Relaxed structures: 6H SiC(0001)B on Fm-3m HfO2(111)

4 cells of SiC(0001)B on 3 of HfO2(111), with [2-1-10] along [1-21]; the film is strained by +0.4% and +0.4% in the plane and +0.0% along its normal. The learned potential PET-MAD placed the film on the substrate, for up to three pairs of terminations. DFT then relaxed up to 6 Å on each side of the interface, with the rest of the substrate held and the rest of the film rigid, and the same atoms of each slab alone.

The interface (36 C, 21 Hf, 42 O and 36 Si atoms), relaxed in r2SCAN+rVV10:
135
Lattice="0 6.1702 0 -5.3435 -3.0851 0 0 0 56" pbc="T T F"
O -5.342 -1.029 6.921
O -3.56 2.056 6.921
O -1.779 5.141 6.921
Hf -3.565 -0.006 7.72
Hf -1.784 3.079 7.72
Hf -0.003 6.164 7.72
O -5.343 1.027 8.452
O -1.78 1.027 8.452
O -3.561 4.112 8.452
O -3.562 -0.002 9.854
O -1.781 3.083 9.854
O 0 6.168 9.854
Hf -3.568 -2.059 10.595
Hf -1.787 1.026 10.595
Hf -0.006 4.111 10.595
O -3.563 2.055 11.323
O 0 2.055 11.323
O -1.782 5.14 11.323
O -3.562 -2.057 12.791
O -1.781 1.028 12.791
O 0 4.114 12.791
Hf -1.781 -1.028 13.518
Hf -3.562 2.057 13.518
Hf 0 2.057 13.518
O -3.562 0 14.245
O 0 0 14.245
O -1.781 3.085 14.245
O -1.781 -1.028 15.699
O -3.562 2.057 15.699
O 0 2.057 15.699
Hf -3.562 0 16.427
Hf 0 0 16.427
Hf -1.781 3.085 16.427
O -3.562 -2.057 17.154
O -1.781 1.028 17.154
O 0 4.114 17.154
O -3.562 0 18.608
O 0 0 18.608
O -1.781 3.085 18.608
Hf -3.562 -2.057 19.335
Hf -1.781 1.028 19.335
Hf 0 4.114 19.335
O -1.781 -1.028 20.062
O -3.562 2.057 20.062
O 0 2.057 20.062
O -3.562 -2.057 21.482
O -1.781 1.028 21.481
O 0 4.114 21.578
Hf -3.584 2.044 22.246
Hf 0 2.082 22.246
Hf -1.76 5.13 22.246
O -3.43 -0.076 22.957
O -0.001 0.153 22.957
O -1.913 3.008 22.957
O -5.342 -0.646 24.496
O -3.894 1.867 24.496
O -1.451 4.949 24.496
Hf -3.347 -0.123 25.098
Hf -0.001 0.248 25.097
Hf -1.996 2.96 25.097
O -3.562 -2.057 25.329
O -1.781 1.028 25.319
C -5.333 -2.126 27.484
C -2.737 -0.488 27.483
C -2.617 2.615 27.484
O 0 4.113 27.644
Si -3.562 -2.057 28.093
Si -0.975 -0.459 28.121
Si -3.472 1.073 28.121
Si -0.897 2.471 28.121
C -3.562 -2.057 30.014
C -3.57 1.049 30.001
C -0.869 2.567 30.001
C -0.905 5.639 30.001
Si -5.332 -2.068 30.623
Si -2.687 -0.518 30.623
Si -2.668 2.586 30.623
Si 0 4.114 30.624
C -2.674 -0.51 32.513
C -0.002 1.025 32.513
C -2.668 2.571 32.513
C 0 4.114 32.511
Si -4.453 -0.514 33.135
Si -1.781 1.029 33.135
Si -4.453 2.571 33.135
Si -1.781 4.114 33.135
C -4.454 -0.514 35.021
C -1.783 1.029 35.021
C -4.454 2.571 35.021
C -1.783 4.114 35.021
Si -3.564 -2.057 35.651
Si -0.892 -0.514 35.651
Si -3.564 1.029 35.651
Si -0.892 2.571 35.651
C -3.564 -2.056 37.544
C -0.892 -0.513 37.544
C -3.564 1.029 37.544
C -0.892 2.572 37.544
Si -4.454 -0.513 38.166
Si -1.782 1.03 38.166
Si -4.454 2.572 38.166
Si -1.782 4.115 38.166
C -4.452 -0.514 40.054
C -1.781 1.029 40.054
C -4.452 2.571 40.054
C -1.781 4.114 40.054
Si -5.342 -2.056 40.677
Si -2.671 -0.513 40.677
Si -5.342 1.029 40.677
Si -2.671 2.572 40.677
C -5.341 -2.056 42.565
C -2.67 -0.514 42.565
C -5.341 1.029 42.565
C -2.67 2.571 42.565
Si -3.56 -2.056 43.194
Si -0.888 -0.513 43.194
Si -3.56 1.029 43.194
Si -0.888 2.572 43.194
C -3.573 1.045 45.087
C -0.89 2.571 45.137
C -3.572 4.096 45.087
C -0.87 5.656 45.088
Si -2.672 -0.515 45.569
Si -5.339 -2.063 45.737
Si -5.34 1.034 45.737
Si -2.679 2.57 45.735
C -2.675 -0.517 47.35
C -5.335 -2.073 47.713
C -5.338 1.041 47.711
C -2.689 2.567 47.707
Si -4.385 -0.515 48.167
Si -1.816 0.964 48.165
Si -1.817 4.171 48.163
Si -4.451 2.569 48.419
C -2.672 -0.515 49.053

The strained slab of 6H SiC(0001)B alone (36 C and 36 Si atoms), relaxed in r2SCAN+rVV10:
72
Lattice="0 6.1702 0 -5.3435 -3.0851 0 0 0 34.56" pbc="T T F"
C -5.301 -2.053 6.532
C -2.697 -0.55 6.531
C -2.697 2.613 6.53
Si -3.565 -2.053 7.082
Si -1.018 -0.295 7.057
Si -3.315 1.032 7.058
Si -1.018 2.358 7.058
C -3.565 -2.053 9.007
C -3.583 1.032 8.954
C -0.884 2.59 8.953
C -0.884 5.644 8.953
Si -5.327 -2.053 9.56
Si -2.684 -0.527 9.56
Si -2.684 2.591 9.561
Si -0.003 4.117 9.56
C -2.671 -0.505 11.463
C -0.009 1.032 11.463
C -2.671 2.569 11.463
C -0.003 4.117 11.458
Si -4.456 -0.511 12.075
Si -1.784 1.032 12.075
Si -4.456 2.574 12.075
Si -1.784 4.117 12.075
C -4.457 -0.511 13.962
C -1.785 1.032 13.962
C -4.457 2.574 13.962
C -1.785 4.117 13.962
Si -3.567 -2.053 14.592
Si -0.895 -0.511 14.592
Si -3.567 1.032 14.592
Si -0.895 2.574 14.592
C -3.567 -2.053 16.485
C -0.895 -0.51 16.485
C -3.567 1.032 16.485
C -0.895 2.575 16.485
Si -4.457 -0.51 17.106
Si -1.785 1.033 17.106
Si -4.457 2.575 17.106
Si -1.785 4.118 17.106
C -4.455 -0.51 18.994
C -1.783 1.032 18.994
C -4.455 2.575 18.994
C -1.783 4.117 18.994
Si -2.674 -0.51 19.618
Si -0.002 1.032 19.618
Si -2.674 2.575 19.618
Si -0.002 4.118 19.618
C -2.672 -0.511 21.505
C -0.001 1.032 21.505
C -2.672 2.574 21.505
C -0.001 4.117 21.505
Si -3.562 -2.053 22.134
Si -0.891 -0.51 22.134
Si -3.562 1.032 22.134
Si -0.891 2.575 22.134
C -3.576 1.048 24.028
C -3.575 4.099 24.028
C -0.872 5.659 24.029
C -0.892 2.574 24.077
Si -2.675 -0.512 24.509
Si -5.341 -2.06 24.678
Si -5.343 1.037 24.678
Si -2.682 2.573 24.675
C -2.678 -0.514 26.291
C -2.692 2.57 26.648
C -5.338 -2.07 26.653
C -5.34 1.044 26.651
Si -4.387 -0.512 27.108
Si -1.819 0.968 27.105
Si -1.82 4.174 27.104
Si -4.454 2.572 27.36
C -2.674 -0.512 27.993

The interface (36 C, 21 Hf, 42 O and 36 Si atoms), relaxed in r2SCAN+rVV10:
135
Lattice="0 6.1702 0 -5.3435 -3.0851 0 0 0 56" pbc="T T F"
O -5.342 -1.029 6.841
O -3.56 2.056 6.841
O -1.779 5.141 6.841
Hf -3.565 -0.006 7.639
Hf -1.784 3.079 7.639
Hf -0.003 6.164 7.639
O -5.343 1.027 8.372
O -1.78 1.027 8.372
O -3.561 4.112 8.372
O -3.562 -0.002 9.773
O -1.781 3.083 9.773
O 0 6.168 9.773
Hf -3.568 -2.059 10.515
Hf -1.787 1.026 10.515
Hf -0.006 4.111 10.515
O -3.563 2.055 11.243
O 0 2.055 11.243
O -1.782 5.14 11.243
O -3.562 -2.057 12.71
O -1.781 1.028 12.71
O 0 4.114 12.71
Hf -1.781 -1.028 13.437
Hf -3.562 2.057 13.437
Hf 0 2.057 13.437
O -3.562 0 14.165
O 0 0 14.165
O -1.781 3.085 14.165
O -1.781 -1.028 15.619
O -3.562 2.057 15.619
O 0 2.057 15.619
Hf -3.562 0 16.346
Hf 0 0 16.346
Hf -1.781 3.085 16.346
O -3.562 -2.057 17.073
O -1.781 1.028 17.073
O 0 4.114 17.073
O -3.562 0 18.528
O 0 0 18.528
O -1.781 3.085 18.528
Hf -3.562 -2.057 19.255
Hf -1.781 1.028 19.255
Hf 0 4.114 19.255
O -1.781 -1.028 19.982
O -3.562 2.057 19.982
O 0 2.057 19.982
O -1.781 1.028 21.441
O 0 4.114 21.445
O -3.563 -2.056 21.497
Hf -5.341 -1.03 22.18
Hf -1.785 -1.029 22.18
Hf -3.562 2.061 22.18
O -0.064 -0.033 22.935
O -3.558 0.073 22.936
O -1.722 3.046 22.933
O -5.239 -1.078 24.345
O -3.571 2.176 24.347
O -1.879 5.075 24.346
Hf -3.565 0.12 25.057
Hf -1.675 3.027 25.056
Hf -0.103 6.108 25.057
O -1.781 1.028 25.69
O 0 4.114 25.731
O -3.567 -2.051 26.009
Si -3.568 -2.05 27.695
C -4.394 -0.595 28.559
C -4.415 2.678 28.559
C -1.896 4.109 28.56
C -1.788 1.036 28.71
Si -0.006 4.121 28.987
Si -2.629 -0.43 29.307
Si -0.098 1.04 29.307
Si -2.636 2.497 29.308
C -0.007 4.12 31.004
C -5.341 -2.047 31.171
C -2.68 -0.515 31.171
C -2.685 2.584 31.172
Si -3.582 1.034 31.747
Si -0.892 2.59 31.747
Si -0.889 5.653 31.747
Si -3.569 -2.049 31.778
C -3.569 -2.049 33.653
C -0.897 -0.507 33.653
C -3.569 1.036 33.653
C -0.897 2.578 33.653
Si -2.678 -0.507 34.275
Si -0.007 1.036 34.275
Si -2.678 2.578 34.275
Si -0.007 4.121 34.275
C -2.679 -0.507 36.163
C -0.007 1.035 36.163
C -2.679 2.578 36.163
C -0.007 4.12 36.163
Si -4.46 -0.507 36.788
Si -1.789 1.035 36.788
Si -4.46 2.578 36.788
Si -1.789 4.12 36.788
C -4.462 -0.507 38.675
C -1.79 1.035 38.675
C -4.462 2.578 38.675
C -1.79 4.12 38.675
Si -3.572 -2.05 39.305
Si -0.9 -0.507 39.305
Si -3.572 1.035 39.305
Si -0.9 2.578 39.305
C -3.571 -2.05 41.198
C -0.9 -0.507 41.198
C -3.571 1.036 41.198
C -0.9 2.578 41.198
Si -4.461 -0.506 41.819
Si -1.79 1.036 41.819
Si -4.461 2.579 41.819
Si -1.79 4.121 41.819
C -4.46 -0.507 43.707
C -1.788 1.035 43.707
C -4.46 2.578 43.707
C -1.788 4.12 43.707
Si -2.678 -0.507 44.331
Si -0.007 1.036 44.331
Si -2.678 2.578 44.331
Si -0.007 4.121 44.331
C -2.683 -0.507 46.233
C -0.004 1.039 46.232
C -2.677 2.579 46.214
C -0.004 4.117 46.231
Si -0.896 -0.507 46.764
Si -3.552 1.064 46.877
Si -0.926 2.579 46.874
Si -3.552 4.094 46.877
C -3.58 -2.026 48.739
C -3.58 1.017 48.739
C -0.869 2.58 48.734
C -0.896 -0.506 48.768
Si -5.321 -2 48.985
Si -2.732 -0.504 48.985
Si -5.322 0.99 48.986

The strained slab of 6H SiC(0001)B alone (36 C and 36 Si atoms), relaxed in r2SCAN+rVV10:
72
Lattice="0 6.1702 0 -5.3435 -3.0851 0 0 0 34.56" pbc="T T F"
Si -3.57 -2.045 6.668
C -4.408 -0.593 7.55
C -4.408 2.674 7.549
C -1.894 4.125 7.55
C -1.789 1.04 7.633
Si -0.007 4.125 7.923
Si -2.624 -0.406 8.245
Si -0.118 1.04 8.245
Si -2.624 2.487 8.245
C -0.007 4.125 9.95
C -5.341 -2.045 10.113
C -2.684 -0.511 10.113
C -2.684 2.591 10.113
Si -3.57 -2.045 10.716
Si -0.891 -0.515 10.688
Si -3.584 1.04 10.688
Si -0.891 2.595 10.688
C -3.57 -2.045 12.593
C -0.898 -0.502 12.593
C -3.57 1.041 12.593
C -0.898 2.583 12.593
Si -2.679 -0.502 13.214
Si -0.007 1.04 13.214
Si -2.679 2.583 13.214
Si -0.007 4.125 13.214
C -2.68 -0.503 15.102
C -0.008 1.04 15.102
C -2.68 2.582 15.102
C -0.008 4.125 15.102
Si -4.461 -0.503 15.728
Si -1.79 1.04 15.728
Si -4.461 2.582 15.728
Si -1.79 4.125 15.728
C -4.463 -0.503 17.614
C -1.791 1.04 17.614
C -4.463 2.582 17.614
C -1.791 4.125 17.614
Si -3.572 -2.045 18.245
Si -0.901 -0.503 18.245
Si -3.572 1.04 18.245
Si -0.901 2.582 18.245
C -3.572 -2.045 20.137
C -0.901 -0.502 20.137
C -3.572 1.04 20.137
C -0.901 2.583 20.137
Si -4.462 -0.502 20.759
Si -1.791 1.041 20.759
Si -4.462 2.583 20.759
Si -1.791 4.126 20.759
C -4.461 -0.502 22.647
C -1.789 1.04 22.647
C -4.461 2.583 22.647
C -1.789 4.125 22.647
Si -2.679 -0.502 23.27
Si -0.007 1.041 23.27
Si -2.679 2.583 23.27
Si -0.007 4.126 23.27
C -2.684 -0.502 25.172
C -0.005 1.044 25.172
C -2.678 2.583 25.153
C -0.004 4.122 25.171
Si -0.897 -0.502 25.704
Si -3.553 1.068 25.816
Si -0.927 2.583 25.814
Si -3.553 4.099 25.817
C -3.581 -2.021 27.679
C -0.897 -0.501 27.707
C -3.581 1.022 27.679
C -0.869 2.584 27.674
Si -5.322 -1.995 27.925
Si -2.733 -0.499 27.925
Si -5.322 0.995 27.925

The interface (36 C, 21 Hf, 42 O and 36 Si atoms), relaxed in r2SCAN+rVV10:
135
Lattice="0 6.1702 0 -5.3435 -3.0851 0 0 0 56" pbc="T T F"
O -5.342 -1.029 6.83
O -3.56 2.056 6.83
O -1.779 5.141 6.83
Hf -3.565 -0.006 7.629
Hf -1.784 3.079 7.629
Hf -0.003 6.164 7.629
O -5.343 1.027 8.361
O -1.78 1.027 8.361
O -3.561 4.112 8.361
O -3.562 -0.002 9.763
O -1.781 3.083 9.763
O 0 6.168 9.763
Hf -3.568 -2.059 10.505
Hf -1.787 1.026 10.505
Hf -0.006 4.111 10.505
O -3.563 2.055 11.232
O 0 2.055 11.232
O -1.782 5.14 11.232
O -3.562 -2.057 12.7
O -1.781 1.028 12.7
O 0 4.114 12.7
Hf -1.781 -1.028 13.427
Hf -3.562 2.057 13.427
Hf 0 2.057 13.427
O -3.562 0 14.154
O 0 0 14.154
O -1.781 3.085 14.154
O -1.781 -1.028 15.609
O -3.562 2.057 15.609
O 0 2.057 15.609
Hf -3.562 0 16.336
Hf 0 0 16.336
Hf -1.781 3.085 16.336
O -3.562 -2.057 17.063
O -1.781 1.028 17.063
O 0 4.114 17.063
O -3.562 0 18.517
O 0 0 18.517
O -1.781 3.085 18.517
Hf -3.562 -2.057 19.244
Hf -1.781 1.028 19.244
Hf 0 4.114 19.244
O -1.781 -1.028 19.972
O -3.562 2.057 19.972
O 0 2.057 19.972
O -3.559 -2.055 21.434
O 0.001 4.117 21.429
O -1.775 1.015 21.488
Hf -3.553 2.048 22.177
Hf -0.001 2.05 22.172
Hf -1.776 5.136 22.16
O -3.635 -0.029 22.927
O -5.264 3.045 22.941
O -1.774 3.141 22.906
O -1.793 -0.941 24.306
O -0.106 1.996 24.348
O -3.417 1.991 24.356
Hf -3.659 -0.06 25.048
Hf -1.776 3.222 25.032
Hf -5.236 3.035 25.061
O -5.338 1.041 25.678
O -3.558 4.113 25.721
O -1.746 0.91 26.011
Si -1.714 0.877 27.696
C -0.031 0.853 28.546
C -2.544 -0.574 28.561
C -2.532 2.326 28.562
C -5.259 0.86 28.694
Si -3.483 3.955 28.989
Si -3.576 0.869 29.312
Si -0.76 2.488 29.307
Si -0.765 5.408 29.301
C -3.481 3.949 31.006
C -3.476 0.865 31.177
C -0.807 2.401 31.174
C -0.809 5.491 31.172
Si -5.25 -2.224 31.738
Si -2.594 -0.688 31.738
Si -2.593 2.416 31.738
Si -5.26 0.863 31.774
C -5.26 -2.222 33.64
C -2.588 -0.679 33.64
C -5.26 0.863 33.64
C -2.588 2.406 33.64
Si -4.37 -0.679 34.265
Si -1.698 0.863 34.265
Si -4.37 2.406 34.265
Si -1.698 3.948 34.265
C -4.371 -0.679 36.152
C -1.699 0.863 36.152
C -4.371 2.406 36.152
C -1.699 3.948 36.152
Si -3.481 0.863 36.782
Si -0.809 2.406 36.782
Si -3.481 3.948 36.782
Si -0.809 5.491 36.782
C -3.481 0.864 38.675
C -0.809 2.406 38.675
C -3.481 3.949 38.675
C -0.809 5.491 38.675
Si -4.371 -0.678 39.297
Si -1.699 0.864 39.297
Si -4.371 2.407 39.297
Si -1.699 3.949 39.297
C -4.369 -0.679 41.184
C -1.697 0.864 41.184
C -4.369 2.406 41.184
C -1.697 3.949 41.184
Si -5.259 -2.221 41.808
Si -2.587 -0.679 41.808
Si -5.259 0.864 41.808
Si -2.587 2.406 41.808
C -5.258 -2.222 43.695
C -2.587 -0.679 43.695
C -5.258 0.863 43.695
C -2.587 2.406 43.695
Si -3.477 0.864 44.324
Si -0.805 2.406 44.324
Si -3.477 3.949 44.324
Si -0.805 5.491 44.324
C -3.474 0.863 46.229
C -0.809 2.402 46.23
C -3.478 3.949 46.209
C -0.808 5.493 46.229
Si -5.259 0.862 46.768
Si -5.266 -2.223 46.858
Si -2.584 -0.674 46.86
Si -2.584 2.399 46.86
C -5.223 -2.227 48.739
C -2.605 -0.715 48.743
C -2.605 2.431 48.745
C -5.259 0.858 48.781
Si -4.346 -0.724 49.024
Si -4.346 2.44 49.026
Si -1.741 3.944 49.025

The strained slab of 6H SiC(0001)B alone (36 C and 36 Si atoms), relaxed in r2SCAN+rVV10:
72
Lattice="0 6.1702 0 -5.3435 -3.0851 0 0 0 34.56" pbc="T T F"
Si -1.652 0.83 6.641
C -5.32 -2.256 7.526
C -2.489 -0.622 7.526
C -2.489 2.281 7.526
C -5.214 0.829 7.603
Si -3.433 3.914 7.905
Si -3.546 0.829 8.224
Si -0.705 2.47 8.224
Si -0.705 5.359 8.224
C -3.433 3.915 9.93
C -3.427 0.83 10.097
C -0.765 2.366 10.098
C -0.765 5.463 10.097
Si -5.204 -2.255 10.658
Si -2.548 -0.722 10.658
Si -5.214 0.83 10.691
Si -2.548 2.381 10.658
C -5.214 -2.255 12.559
C -2.543 -0.712 12.559
C -5.214 0.83 12.559
C -2.543 2.373 12.559
Si -4.324 -0.712 13.184
Si -1.652 0.83 13.184
Si -4.324 2.373 13.184
Si -1.652 3.915 13.184
C -4.325 -0.712 15.071
C -1.654 0.83 15.071
C -4.325 2.373 15.071
C -1.654 3.915 15.071
Si -3.435 0.83 15.701
Si -0.763 2.373 15.701
Si -3.435 3.915 15.701
Si -0.763 5.458 15.701
C -3.435 0.831 17.594
C -0.763 2.373 17.594
C -3.435 3.916 17.594
C -0.763 5.458 17.594
Si -4.325 -0.711 18.215
Si -1.653 0.831 18.215
Si -4.325 2.374 18.215
Si -1.653 3.916 18.215
C -4.323 -0.712 20.103
C -1.652 0.83 20.103
C -4.323 2.373 20.103
C -1.652 3.915 20.103
Si -5.213 -2.254 20.727
Si -2.542 -0.712 20.727
Si -5.213 0.831 20.727
Si -2.542 2.373 20.727
C -5.213 -2.255 22.614
C -2.541 -0.712 22.614
C -5.213 0.83 22.614
C -2.541 2.373 22.614
Si -3.431 0.831 23.243
Si -0.759 2.373 23.243
Si -3.431 3.916 23.243
Si -0.759 5.458 23.243
C -3.428 0.829 25.148
C -0.763 2.369 25.148
C -3.432 3.916 25.127
C -0.763 5.46 25.147
Si -5.213 0.829 25.687
Si -5.22 -2.256 25.776
Si -2.538 -0.707 25.779
Si -2.539 2.366 25.779
C -5.177 -2.261 27.657
C -2.559 -0.748 27.661
C -5.214 0.825 27.7
C -2.559 2.398 27.663
Si -4.301 -0.757 27.943
Si -4.3 2.407 27.944
Si -1.695 3.911 27.943
